Relaxed structures: P-421c Pd4Se(001) on Pnma NiSi(001)

2 cells of Pd4Se(001) on 3 of NiSi(001), with [010] along [100]; the film is strained by −2.8% and −5.0% in the plane and +6.6% along its normal. The learned potential PET-MAD placed the film on the substrate, for up to three pairs of terminations. DFT then relaxed up to 6 Å on each side of the interface, with the rest of the substrate held and the rest of the film rigid, and the same atoms of each slab alone.

The interface (30 Ni, 40 Pd, 10 Se and 30 Si atoms), relaxed in r2SCAN+rVV10:
110
Lattice="0 5.109 0 -9.9855 0 0 0 0 43.2" pbc="T T F"
Si -7.488 0.936 7.57
Si -4.159 0.936 7.57
Si -0.831 0.936 7.57
Ni -9.154 2.421 7.987
Ni -5.825 2.421 7.987
Ni -2.497 2.421 7.987
Ni -9.153 5.022 8.649
Ni -5.824 5.022 8.649
Ni -2.496 5.022 8.649
Si -7.489 3.463 9.124
Si -4.161 3.463 9.124
Si -0.832 3.463 9.124
Si -9.153 1.612 10.141
Si -5.825 1.612 10.141
Si -2.496 1.612 10.141
Ni -7.489 0.024 10.697
Ni -4.161 0.024 10.697
Ni -0.832 0.024 10.697
Ni -7.489 2.599 11.357
Ni -4.161 2.599 11.357
Ni -0.832 2.599 11.357
Si -9.153 4.193 11.954
Si -5.824 4.193 11.954
Si -2.496 4.193 11.954
Si -7.489 0.914 12.869
Si -4.161 0.914 12.869
Si -0.832 0.914 12.869
Ni -9.153 2.513 13.457
Ni -5.825 2.513 13.457
Ni -2.496 2.513 13.457
Ni -9.153 5.068 14.14
Ni -5.825 5.068 14.14
Ni -2.496 5.068 14.14
Si -7.489 3.469 14.728
Si -4.161 3.469 14.728
Si -0.832 3.469 14.728
Si -9.14 1.633 15.676
Si -5.815 1.639 15.662
Si -2.518 1.637 15.652
Ni -0.845 0.04 16.211
Ni -7.455 0.041 16.259
Ni -4.168 0.021 16.263
Ni -7.468 2.612 16.924
Ni -4.165 2.562 16.93
Ni -0.853 2.583 16.883
Si -2.491 4.137 17.518
Si -9.163 4.209 17.499
Si -5.809 4.22 17.596
Si -0.869 0.909 18.414
Si -4.096 0.878 18.53
Si -7.468 1.036 18.535
Ni -5.72 2.542 19.044
Ni -2.496 2.457 19.001
Ni -9.292 2.555 18.996
Ni -9.14 0.001 19.584
Ni -2.38 4.838 19.632
Ni -5.85 5.079 19.723
Si -7.603 3.432 20.149
Si -4.239 3.649 20.567
Si -0.42 3.733 20.831
Pd -0.91 1.371 20.89
Pd -3.844 1.264 20.963
Pd -6.142 2.434 21.632
Pd -7.599 0.009 21.756
Pd -2.42 3.475 21.984
Pd -8.802 2.508 22.139
Pd -4.948 4.618 22.724
Pd -0.06 4.838 22.942
Se -2.02 1.192 23.398
Pd -4.309 2.098 23.736
Se -6.641 1.225 23.792
Pd -7.54 3.756 24.397
Pd -0.308 2.498 24.514
Pd -2.594 4.161 24.61
Pd -5.191 5.096 25.494
Pd -0.142 0.017 25.666
Pd -7.753 1.26 25.93
Pd -2.702 1.436 25.926
Se -8.856 3.32 26.532
Se -3.928 3.384 26.583
Pd -5.608 1.928 27.585
Pd -0.615 1.928 27.585
Pd -6.904 4.382 27.585
Pd -1.912 4.382 27.585
Pd -8.102 1.816 28.744
Pd -3.109 1.816 28.744
Pd -9.403 4.487 28.744
Pd -4.41 4.487 28.744
Se -6.255 0.601 29.685
Se -1.262 0.601 29.685
Pd -5.061 2.484 30.612
Pd -0.069 2.484 30.612
Pd -7.449 3.828 30.616
Pd -2.456 3.828 30.616
Pd -7.545 1.269 31.743
Pd -2.552 1.269 31.743
Pd -9.956 5.046 31.744
Pd -4.963 5.046 31.744
Se -8.753 3.155 32.671
Se -3.76 3.155 32.671
Pd -5.592 1.95 33.68
Pd -0.6 1.95 33.68
Pd -6.924 4.368 33.678
Pd -1.931 4.368 33.678
Pd -8.104 1.793 34.682
Pd -3.111 1.793 34.682
Pd -9.404 4.529 34.672
Pd -4.412 4.529 34.672
Se -6.253 0.605 35.675
Se -1.26 0.605 35.675

The strained slab of P-421c Pd4Se(001) alone (40 Pd and 10 Se atoms), relaxed in r2SCAN+rVV10:
50
Lattice="0 5.109 0 -9.9855 0 0 0 0 28" pbc="T T F"
Pd -5.497 1.959 6.98
Pd -0.504 1.96 6.981
Pd -6.926 4.267 6.98
Pd -1.932 4.267 6.981
Pd -8.059 1.839 8.008
Pd -3.067 1.838 8.007
Pd -9.355 4.388 8.009
Pd -4.363 4.386 8.007
Se -6.21 0.558 8.804
Se -1.218 0.559 8.805
Pd -5.021 2.434 9.863
Pd -0.029 2.435 9.863
Pd -7.4 3.792 9.863
Pd -2.407 3.791 9.862
Pd -7.496 1.223 10.994
Pd -2.504 1.223 10.994
Pd -9.917 5.004 10.995
Pd -4.924 5.003 10.995
Se -8.707 3.113 11.917
Se -3.714 3.113 11.917
Pd -5.563 1.887 12.86
Pd -0.57 1.887 12.86
Pd -6.86 4.341 12.859
Pd -1.867 4.341 12.859
Pd -8.057 1.775 14.018
Pd -3.064 1.775 14.018
Pd -9.358 4.446 14.018
Pd -4.366 4.446 14.018
Se -6.21 0.56 14.959
Se -1.217 0.56 14.959
Pd -5.017 2.443 15.887
Pd -0.024 2.443 15.887
Pd -7.404 3.787 15.89
Pd -2.411 3.787 15.89
Pd -7.5 1.228 17.017
Pd -2.507 1.228 17.017
Pd -9.911 5.005 17.018
Pd -4.918 5.005 17.018
Se -8.709 3.114 17.945
Se -3.716 3.114 17.945
Pd -5.548 1.909 18.955
Pd -0.555 1.909 18.955
Pd -6.879 4.327 18.953
Pd -1.886 4.327 18.953
Pd -9.36 4.488 19.946
Pd -4.367 4.488 19.946
Pd -8.059 1.752 19.957
Pd -3.066 1.752 19.957
Se -6.208 0.564 20.949
Se -1.216 0.564 20.949

The interface (30 Ni, 40 Pd, 10 Se and 30 Si atoms), relaxed in r2SCAN+rVV10:
110
Lattice="0 5.109 0 -9.9855 0 0 0 0 40.96" pbc="T T F"
Si -7.488 0.936 6.545
Si -4.159 0.936 6.545
Si -0.831 0.936 6.545
Ni -9.154 2.421 6.961
Ni -5.825 2.421 6.961
Ni -2.497 2.421 6.961
Ni -9.153 5.022 7.624
Ni -5.824 5.022 7.624
Ni -2.496 5.022 7.624
Si -7.489 3.463 8.099
Si -4.161 3.463 8.099
Si -0.832 3.463 8.099
Si -9.153 1.612 9.116
Si -5.825 1.612 9.116
Si -2.496 1.612 9.116
Ni -7.489 0.024 9.671
Ni -4.161 0.024 9.671
Ni -0.832 0.024 9.671
Ni -7.489 2.599 10.332
Ni -4.161 2.599 10.332
Ni -0.832 2.599 10.332
Si -9.153 4.193 10.928
Si -5.824 4.193 10.928
Si -2.496 4.193 10.928
Si -7.489 0.914 11.843
Si -4.161 0.914 11.843
Si -0.832 0.914 11.843
Ni -9.153 2.513 12.432
Ni -5.825 2.513 12.432
Ni -2.496 2.513 12.432
Ni -9.153 5.068 13.114
Ni -5.825 5.068 13.114
Ni -2.496 5.068 13.114
Si -7.489 3.469 13.703
Si -4.161 3.469 13.703
Si -0.832 3.469 13.703
Si -9.133 1.632 14.623
Si -2.511 1.63 14.633
Si -5.827 1.643 14.663
Ni -4.181 0.032 15.246
Ni -0.824 0.05 15.166
Ni -7.473 0.023 15.26
Ni -0.824 2.605 15.836
Ni -7.517 2.575 15.917
Ni -4.139 2.587 15.909
Si -9.176 4.165 16.511
Si -5.824 4.18 16.532
Si -2.472 4.188 16.478
Si -0.824 0.92 17.32
Si -7.6 0.952 17.539
Si -4.067 1.016 17.581
Ni -5.846 2.491 17.985
Ni -2.267 2.557 18.039
Ni -9.353 2.522 18.051
Ni -9.367 4.962 18.631
Ni -2.341 5.031 18.588
Ni -5.801 5.052 18.609
Si -4.086 3.548 18.996
Si -7.541 3.596 19.081
Si -0.951 3.716 19.925
Pd -7.663 1.217 20.014
Pd -0.813 1.357 20.148
Pd -5.798 3.353 20.715
Pd -8.823 3.765 21
Pd -3.162 4.411 20.981
Se -3.177 1.758 21.411
Se -7.37 2.015 22.314
Pd -5.236 0.615 22.428
Pd -1.193 3.126 22.363
Pd -9.742 0.736 22.605
Pd -3.913 3.083 23.392
Pd -2.486 0.564 23.506
Pd -8.822 3.187 23.848
Pd -7.487 0.413 24.111
Se -5.464 4.368 24.624
Se -0.692 4.498 24.602
Pd -4.391 1.21 25.524
Pd -1.948 2.606 25.462
Pd -9.553 1.245 25.678
Pd -6.77 2.61 25.66
Pd -6.934 0.025 26.748
Pd -1.942 0.025 26.748
Pd -9.313 3.784 26.75
Pd -4.321 3.784 26.75
Se -8.123 1.902 27.69
Se -3.13 1.902 27.69
Pd -9.975 0.68 28.622
Pd -4.982 0.68 28.622
Pd -6.279 3.133 28.621
Pd -1.286 3.133 28.621
Pd -8.812 3.352 29.714
Pd -3.819 3.352 29.714
Pd -7.409 0.598 29.776
Pd -2.416 0.598 29.776
Se -5.761 4.169 30.972
Se -0.768 4.169 30.972
Pd -9.855 1.246 31.274
Pd -4.862 1.246 31.274
Pd -7.264 2.518 31.785
Pd -2.271 2.518 31.785
Pd -7.804 0.029 32.51
Pd -2.811 0.029 32.51
Pd -9.643 3.278 33.101
Pd -4.65 3.278 33.101
Pd -5.664 0.786 33.96
Pd -0.671 0.786 33.96
Pd -7.042 3.373 34.388
Pd -2.049 3.373 34.388
Se -8.325 1.34 34.469
Se -3.333 1.34 34.469

The strained slab of P-421c Pd4Se(001) alone (40 Pd and 10 Se atoms), relaxed in r2SCAN+rVV10:
50
Lattice="0 5.109 0 -9.9855 0 0 0 0 26.88" pbc="T T F"
Se -2.34 2.168 6.517
Se -7.394 2.354 6.575
Pd -9.73 2.779 6.794
Pd -8.328 0.056 6.892
Pd -1.083 0.122 6.961
Pd -3.568 4.279 7.2
Pd -4.414 1.616 7.785
Pd -6.135 3.992 7.949
Pd -1.611 3.13 8.7
Pd -6.911 1.467 8.915
Pd -9.721 1.208 8.997
Pd -8.556 3.719 9.427
Pd -2.537 0.648 9.526
Pd -4.089 3.442 9.852
Se -6.025 4.801 10.314
Se -0.606 4.561 10.481
Pd -4.447 1.215 11.418
Pd -6.767 2.714 11.423
Pd -1.837 2.646 11.459
Pd -9.37 1.34 11.596
Pd -6.887 0.118 12.596
Pd -1.894 0.118 12.596
Pd -9.266 3.877 12.598
Pd -4.273 3.877 12.598
Se -8.075 1.996 13.539
Se -3.082 1.996 13.539
Pd -9.927 0.774 14.47
Pd -4.934 0.774 14.47
Pd -6.231 3.227 14.47
Pd -1.238 3.227 14.47
Pd -7.361 0.692 15.624
Pd -2.368 0.692 15.624
Pd -8.764 3.446 15.562
Pd -3.771 3.446 15.562
Se -5.713 4.263 16.82
Se -0.72 4.263 16.82
Pd -9.807 1.34 17.122
Pd -4.815 1.34 17.122
Pd -7.216 2.612 17.633
Pd -2.223 2.612 17.633
Pd -7.756 0.123 18.358
Pd -2.763 0.123 18.358
Pd -9.595 3.372 18.95
Pd -4.603 3.372 18.95
Pd -5.616 0.88 19.808
Pd -0.623 0.88 19.808
Pd -6.994 3.467 20.236
Pd -2.001 3.467 20.236
Se -8.278 1.434 20.317
Se -3.285 1.434 20.317
